Relaxed structures from a DFT study of an O vacancy near the interface of SiO2 on GaN(1-100)

They can include metastable forms and reference structures, such as a clean host or a free molecule. Learned potentials proposed many of the starting structures, and made any amorphous part.

A periodic cell (Ga160H8N160O139Si70), relaxed in HSE06:
537
Lattice="12.7344 10.3688 0 -12.7344 10.3688 0 -0.7418 0.9081 25.2844" pbc="T T T"
N -1.845 4.71 0.423
N -1.846 15.07 0.421
Ga -1.833 2.736 0.6
N 4.571 4.836 0.639
Ga 1.388 8.046 0.61
N -1.887 9.893 0.649
N 1.459 10.037 0.606
N -11.278 10.058 0.589
Ga -1.834 13.097 0.599
N 4.567 15.207 0.639
Ga -1.809 18.309 0.647
Ga 1.373 18.433 0.563
Ga 1.406 2.811 0.71
N -5.027 4.615 0.703
N 1.393 4.76 0.686
Ga -1.809 7.939 0.66
Ga -5.003 8.019 0.699
Ga 7.733 8.022 0.699
N 10.844 9.896 0.658
Ga 1.399 13.161 0.692
N -5.025 14.98 0.704
N 1.389 15.115 0.669
Ga -8.198 8.055 0.791
Ga 4.547 8.056 0.804
N -8.121 10.01 0.827
N 4.618 10.012 0.831
Ga -8.146 13.247 0.809
Ga 4.588 13.25 0.81
N -5.043 9.988 0.908
N 7.693 9.992 0.907
Ga -5.008 13.066 0.945
Ga 7.727 13.07 0.943
Ga -0.219 0.247 1.496
Ga -3.401 5.366 1.548
Ga -0.257 5.431 1.479
Ga -0.219 10.608 1.5
Ga -3.401 15.734 1.547
Ga -0.257 15.798 1.469
N -0.227 2.197 1.579
Ga 2.967 5.485 1.603
N -3.399 7.315 1.631
N -0.19 7.383 1.594
N -0.228 12.557 1.578
Ga 2.957 15.855 1.592
N -3.396 17.683 1.626
N -0.188 17.752 1.576
Ga -6.57 5.428 1.654
Ga 6.167 5.427 1.656
N -6.588 7.372 1.68
N 2.917 7.426 1.677
N 6.155 7.37 1.688
Ga -3.393 10.582 1.724
Ga 9.341 10.586 1.727
Ga -9.756 10.655 1.689
Ga 2.983 10.65 1.695
N -3.335 12.526 1.728
N 9.399 12.531 1.728
N -9.752 12.606 1.698
N 2.977 12.601 1.688
N 2.897 17.798 1.651
Ga -6.595 10.636 1.836
Ga 6.143 10.638 1.839
N -6.626 12.575 1.837
N 6.109 12.577 1.836
N -0.233 15.158 3.347
Ga -0.227 2.827 3.42
N -3.389 4.778 3.421
N -0.233 4.79 3.356
N 2.97 4.814 3.442
Ga -0.206 8.01 3.429
N -0.209 9.974 3.378
Ga -0.227 13.194 3.416
N -3.389 15.145 3.419
N 2.966 15.183 3.432
Ga -0.205 18.379 3.414
N -0.209 20.345 3.373
Ga -3.366 2.825 3.523
Ga 2.967 2.857 3.513
Ga -9.803 8.027 3.487
Ga -6.583 8.001 3.519
Ga -3.388 7.973 3.468
Ga 2.939 8.027 3.505
Ga 6.155 8.001 3.525
Ga 9.348 7.973 3.464
N -3.386 9.931 3.526
N 9.348 9.932 3.527
N -9.773 9.984 3.496
N 2.963 9.985 3.502
Ga -3.366 13.192 3.522
Ga 2.963 13.226 3.505
N -6.584 15.172 3.497
N 6.15 15.173 3.495
N -6.59 9.95 3.609
N 6.145 9.951 3.611
Ga -6.588 13.222 3.609
Ga 6.146 13.223 3.609
Ga -1.792 5.422 4.349
Ga 1.35 5.431 4.344
Ga -1.791 15.79 4.345
Ga 1.348 15.8 4.338
N -1.776 2.182 4.412
N 1.354 2.208 4.383
Ga -4.969 5.424 4.391
Ga 4.546 5.444 4.405
N -8.204 7.39 4.415
N -4.978 7.368 4.418
N -1.781 7.371 4.39
N 1.353 7.383 4.416
N 4.538 7.39 4.427
N 7.761 7.368 4.42
Ga -11.385 10.62 4.37
Ga -1.775 10.594 4.382
Ga 1.35 10.62 4.373
Ga 10.961 10.593 4.379
N -4.962 12.557 4.448
N -1.776 12.551 4.411
N 1.354 12.577 4.38
N 7.772 12.558 4.448
Ga -4.968 15.792 4.392
Ga 4.542 15.813 4.398
N -1.778 17.74 4.383
N 1.351 17.751 4.406
Ga -8.199 10.617 4.456
Ga -4.968 10.597 4.452
Ga 4.537 10.618 4.459
Ga 7.767 10.598 4.454
N -8.198 12.572 4.463
N 4.534 12.574 4.458
Ga -1.795 2.83 6.237
Ga 1.361 2.837 6.22
N -4.974 4.787 6.232
N -1.798 4.787 6.201
N 1.363 4.793 6.196
N 4.558 4.797 6.242
Ga -1.78 8.009 6.234
N -11.368 9.975 6.21
N -1.784 9.964 6.223
N 1.367 9.975 6.214
N 10.95 9.963 6.221
Ga -1.794 13.199 6.237
Ga 1.362 13.205 6.218
N -4.973 15.155 6.233
N -1.798 15.156 6.197
N 1.362 15.162 6.19
N 4.557 15.166 6.236
Ga -1.779 18.377 6.228
Ga 1.369 18.387 6.243
Ga -8.193 8.018 6.26
Ga -4.979 8.01 6.256
Ga 1.369 8.019 6.252
Ga 4.545 8.019 6.268
Ga 7.757 8.01 6.257
N -8.191 9.968 6.272
N -4.977 9.962 6.275
N 4.544 9.969 6.275
N 7.758 9.962 6.276
Ga -8.182 13.211 6.277
Ga -4.969 13.2 6.271
Ga 4.551 13.212 6.273
Ga 7.765 13.201 6.271
Ga -0.218 5.427 7.149
Ga 2.95 5.433 7.14
N -9.786 12.565 7.147
N 2.949 12.565 7.147
Ga -0.217 15.795 7.144
Ga 2.949 15.801 7.136
Ga 6.163 15.796 7.149
N -0.216 2.192 7.155
Ga -3.379 5.421 7.153
N -6.59 7.378 7.162
N -3.371 7.373 7.154
N -0.201 7.38 7.204
N 2.951 7.386 7.203
N 6.148 7.378 7.166
Ga -9.788 10.609 7.16
Ga -6.586 10.606 7.159
Ga -3.372 10.604 7.156
Ga -0.207 10.605 7.158
Ga 2.947 10.61 7.163
Ga 6.149 10.607 7.161
Ga 9.363 10.604 7.155
N -6.572 12.565 7.165
N -3.378 12.561 7.182
N -0.215 12.561 7.155
N 6.161 12.565 7.163
N 9.356 12.561 7.181
Ga -6.57 15.796 7.153
Ga -3.377 15.789 7.152
N -3.369 17.742 7.152
N -0.2 17.748 7.198
N 2.95 17.754 7.196
Ga -0.207 20.973 7.155
Ga -0.223 2.835 8.98
N -3.38 4.784 8.996
N -0.22 4.793 8.992
N 2.955 4.795 8.972
Ga -6.592 8.014 9.001
Ga -3.363 8.014 8.985
Ga 6.144 8.014 9.005
N -9.779 9.969 8.988
N -6.589 9.965 8.981
N -3.38 9.971 8.987
N -0.203 9.964 8.99
N 2.956 9.969 8.991
N 6.146 9.964 8.983
N 9.355 9.97 8.986
Ga -9.774 13.205 8.968
Ga -6.568 13.208 8.992
Ga -3.39 13.201 9.02
Ga -0.222 13.203 8.981
Ga 2.961 13.204 8.969
Ga 6.166 13.208 8.991
Ga 9.344 13.202 9.019
N -6.563 15.161 8.993
N -3.379 15.152 8.995
N -0.219 15.16 8.988
N 2.955 15.162 8.968
N 6.171 15.161 8.989
Ga -3.362 18.383 8.982
N -0.204 20.333 8.987
Ga -0.18 8.015 9.057
Ga 2.956 8.024 9.059
Ga -0.179 18.383 9.05
Ga 2.956 18.392 9.052
N -1.8 2.199 9.938
N 1.369 2.178 9.859
Ga -4.965 5.404 9.933
Ga 4.558 5.439 9.876
Ga 1.371 5.455 9.909
N -4.969 7.358 9.855
N 7.767 7.357 9.856
Ga -11.355 10.58 9.932
Ga -8.184 10.592 9.903
Ga -4.996 10.622 9.87
Ga -1.787 10.607 9.907
Ga 1.38 10.579 9.937
Ga 4.552 10.592 9.907
Ga 7.739 10.622 9.87
Ga 10.948 10.607 9.905
N 1.371 12.545 9.862
N -8.168 12.554 9.865
N -4.992 12.579 9.95
N -1.798 12.567 9.939
N 4.568 12.553 9.867
N 7.742 12.579 9.948
Ga -4.964 15.772 9.934
Ga -1.803 15.779 9.947
Ga 1.372 15.82 9.905
Ga 4.559 15.806 9.872
N -1.78 17.734 9.944
Ga -1.805 5.412 9.952
N -8.184 7.388 9.973
N -1.781 7.366 9.951
N 4.551 7.389 9.979
N 1.401 7.399 10.081
N 1.401 17.766 10.072
Ga 1.378 2.871 11.636
Ga -4.958 8.032 11.639
Ga 7.777 8.031 11.639
Ga 1.382 13.234 11.64
N 1.365 4.835 11.719
N 4.562 4.802 11.679
N -8.201 9.956 11.722
N -5.01 9.977 11.668
N -1.784 9.951 11.721
N 4.537 9.956 11.725
N 7.725 9.976 11.667
N 10.952 9.951 11.72
Ga -8.18 13.213 11.665
Ga 4.56 13.21 11.668
N 1.366 15.197 11.714
N 4.566 15.167 11.675
Ga -1.791 2.847 11.775
N -4.944 4.774 11.793
N -1.828 4.796 11.806
Ga -8.156 8.022 11.837
Ga -1.774 8.003 11.773
Ga 4.579 8.021 11.845
N -11.347 9.93 11.754
N 1.389 9.931 11.761
Ga -5.018 13.199 11.812
Ga -1.789 13.214 11.776
Ga 7.718 13.2 11.81
N -4.943 15.142 11.796
N -1.824 15.162 11.8
Ga -1.774 18.371 11.765
Ga 1.414 8.012 12.018
Ga 1.413 18.379 12.006
N -9.784 12.596 12.515
N 2.957 12.588 12.52
N -0.162 2.145 12.608
N -6.48 7.33 12.6
N 6.256 7.328 12.602
N -3.412 7.419 12.645
Ga -3.407 10.579 12.587
Ga 9.328 10.579 12.584
N -3.393 12.512 12.637
N -0.16 12.513 12.614
N 9.341 12.512 12.634
Ga -6.585 15.74 12.65
Ga 6.15 15.742 12.648
N -3.41 17.788 12.642
Ga -0.211 5.369 12.748
Ga 2.988 5.413 12.659
Ga -6.599 10.542 12.658
Ga -0.201 10.544 12.69
Ga 6.14 10.541 12.661
Ga -9.772 10.613 12.711
Ga 2.966 10.608 12.719
N -6.641 12.504 12.721
N 6.1 12.504 12.725
Ga -0.209 15.732 12.745
Ga 2.988 15.774 12.65
Ga -0.199 20.911 12.689
Ga -3.394 5.438 12.815
Ga -3.387 15.807 12.81
N -0.239 7.323 12.911
N -0.241 17.687 12.894
N 3.11 7.372 13.11
N 3.106 17.734 13.092
H -3.364 12.782 13.62
H 9.368 12.782 13.618
O 2.897 14.807 14.148
Si 0.039 2.761 14.238
O -0.187 4.339 14.246
O 2.883 4.445 14.155
Si -6.357 7.962 14.244
Si 6.381 7.957 14.246
Si -3.515 8.178 14.248
O -6.636 9.531 14.177
O 6.103 9.526 14.179
O -3.568 9.77 14.182
O 9.16 9.772 14.179
H -9.849 10.278 14.194
H 2.898 10.262 14.2
Si 0.047 13.127 14.245
Si -9.842 13.229 14.157
Si 2.907 13.224 14.161
O -0.174 14.705 14.246
O -6.744 14.766 14.175
O 5.999 14.772 14.176
Si -3.514 18.549 14.246
O -0.232 9.616 14.264
Si -6.981 13.199 14.327
Si 5.771 13.203 14.332
O -0.217 19.972 14.259
Si -0.585 8.08 14.516
Si -0.582 18.436 14.498
O -3.31 5.041 14.598
O -3.25 15.412 14.589
O 1.507 2.298 14.775
O -8.466 12.717 14.811
O 1.519 12.665 14.779
O 4.287 12.717 14.817
O -7.517 7.07 14.929
O 5.223 7.062 14.933
Si 3.652 7.488 14.895
O -4.903 7.602 14.883
O 7.837 7.596 14.881
O -2.129 7.75 14.931
Si 3.643 17.847 14.868
O -2.126 18.128 14.928
O -1.084 1.933 15.046
O -1.072 12.298 15.061
O -6.085 12.514 15.447
O 6.693 12.539 15.447
O -9.031 8.908 15.671
O 3.747 8.91 15.712
O 0.158 17.719 15.732
O 2.852 6.463 15.846
O 0.159 7.413 15.773
O 2.855 16.814 15.819
Si -3.388 4.727 16.172
Si -3.368 15.082 16.157
O -4.831 14.502 16.478
Si -1.375 2.31 16.585
O -2.36 3.553 16.583
O -4.839 4.153 16.566
Si -1.36 12.667 16.602
O -2.343 13.915 16.6
Si -5.453 13.072 16.816
Si 7.253 13.089 16.856
O -4.457 11.861 17.112
O 8.213 11.868 17.228
O 0.021 2.727 17.264
O -3.105 5.893 17.253
Si 3.951 9.146 17.322
Si -8.836 9.152 17.278
O 0.039 13.091 17.27
O -3.138 16.238 17.261
Si 0.098 17.928 17.349
Si 0.106 7.611 17.392
O -1.947 11.404 17.418
O 10.758 11.418 17.382
Si 2.796 16.772 17.447
Si 2.785 6.418 17.477
O 0.384 19.509 17.532
O 0.449 9.177 17.606
O -9.952 10.276 17.621
O 2.86 10.294 17.668
O 1.246 6.595 17.936
O -9.092 7.69 17.944
O 1.255 16.941 17.904
O 3.643 7.694 17.981
O -7.465 9.63 18.016
O 3.412 5.093 18.146
O 5.338 9.574 18.072
O -6.386 13.325 18.091
O 6.237 13.338 18.068
O 3.428 15.451 18.121
O -1.252 7.328 18.2
Si -3.369 11.454 18.191
Si 9.379 11.467 18.224
O -1.237 17.624 18.183
Si -11.31 9.96 18.438
Si 1.499 10.005 18.496
Si -2.614 6.569 18.63
Si -2.613 16.904 18.628
Si 0.446 2.483 18.8
O -3.739 10.045 18.805
O 9.102 10.04 18.841
Si 0.446 12.885 18.816
O -11.947 11.298 19.033
O 1.694 3.398 19.088
O -3.804 7.535 19.135
O 0.877 11.359 19.065
O 1.628 13.882 19.13
O -3.77 17.899 19.146
Si 3.118 4.026 19.335
O -3.317 12.613 19.32
Si 3.096 14.424 19.338
O 9.474 12.611 19.361
O -8.538 13.213 19.394
O 4.124 13.194 19.429
Si -6.964 12.935 19.536
Si 5.711 12.944 19.535
Si -7.135 9.858 19.614
O 1.825 19.319 19.61
O 1.903 9.038 19.697
Si 5.691 9.845 19.661
O -0.732 2.944 19.779
Si -4.204 8.918 19.844
O -0.779 13.293 19.762
O -2.301 5.636 19.94
Si 8.657 8.919 19.89
O -6.694 11.389 19.853
O 6.033 11.408 19.857
O -2.299 15.975 19.942
O -5.821 8.988 20.058
O 7.043 9.049 20.135
Si -2.139 12.761 20.423
Si -2.08 2.4 20.46
O -8.481 9.612 20.512
O 4.38 9.537 20.588
O 6.371 13.817 20.735
O 3.101 4.69 20.798
Si -9.881 8.823 20.834
O -6.308 13.776 20.759
O 3.118 15.132 20.776
O 3.319 7.237 20.947
Si 2.956 8.786 20.872
O -1.848 11.279 20.954
O 10.968 11.296 21.008
O 3.309 17.68 21.032
O -4.563 5.321 21.164
O 5.469 5.795 21.224
O -3.322 9.111 21.209
O -4.568 15.706 21.168
O 5.481 16.225 21.225
O -3.095 19.415 21.202
Si -2.959 5.093 21.328
Si -2.97 15.449 21.328
O -2.596 3.522 21.493
Si 3.874 5.876 21.536
O -2.643 13.868 21.479
Si 6.686 15.178 21.542
Si 3.886 16.297 21.544
Si -6.037 15.153 21.552
O -0.679 8.995 21.782
Si -2.028 9.914 21.793
Si -1.838 20.274 21.85
O -10.849 9.251 22.048
O 2.067 9.161 22.159
O -2.39 5.781 22.715
O -2.388 16.129 22.715
Si 0.404 19.783 22.72
Si 0.583 9.296 22.794
O 3.488 5.775 23.116
O 0.313 10.88 23.122
O -12.455 11.017 23.088
O 3.503 16.133 23.12
O -6.031 15.049 23.175
O 6.686 15.067 23.166
O -2.217 10.431 23.306
O 10.524 10.417 23.342
O -4.529 11.046 23.835
O 8.209 11.052 23.835
O -10.111 11.258 23.845
O -7.313 11.073 23.895
O 5.424 11.08 23.896
O 2.626 11.268 23.855
O -4.469 6.609 23.956
O -4.468 16.972 23.953
Si -2.863 6.472 24.111
O 5.625 6.815 24.138
Si -2.865 16.827 24.109
O 0.443 18.91 24.088
O -7.111 6.832 24.151
O 0.547 8.438 24.157
Si -5.842 5.864 24.258
Si -2.996 11.405 24.291
Si 9.741 11.41 24.298
Si -11.632 11.704 24.261
Si 1.093 11.661 24.268
Si -5.839 16.223 24.259
O -2.647 2.602 24.377
O 0.839 2.902 24.387
Si 4.035 6.613 24.374
O -2.303 7.929 24.382
O -2.651 12.967 24.373
O 0.782 13.222 24.374
Si 4.033 16.984 24.375
O -2.303 18.284 24.374
O -9.288 8.086 24.513
O 3.472 8.089 24.527
H -5.693 8.737 24.469
H 7.032 8.734 24.468
Si -8.711 11.67 24.504
Si 4.028 11.675 24.509
Si -5.881 11.539 24.551
Si 6.857 11.546 24.55
O -8.665 13.261 24.554
O 4.072 13.266 24.555
O -5.792 13.11 24.668
O 6.946 13.118 24.664
H 0.684 5.995 25.003
H 0.679 16.344 24.984
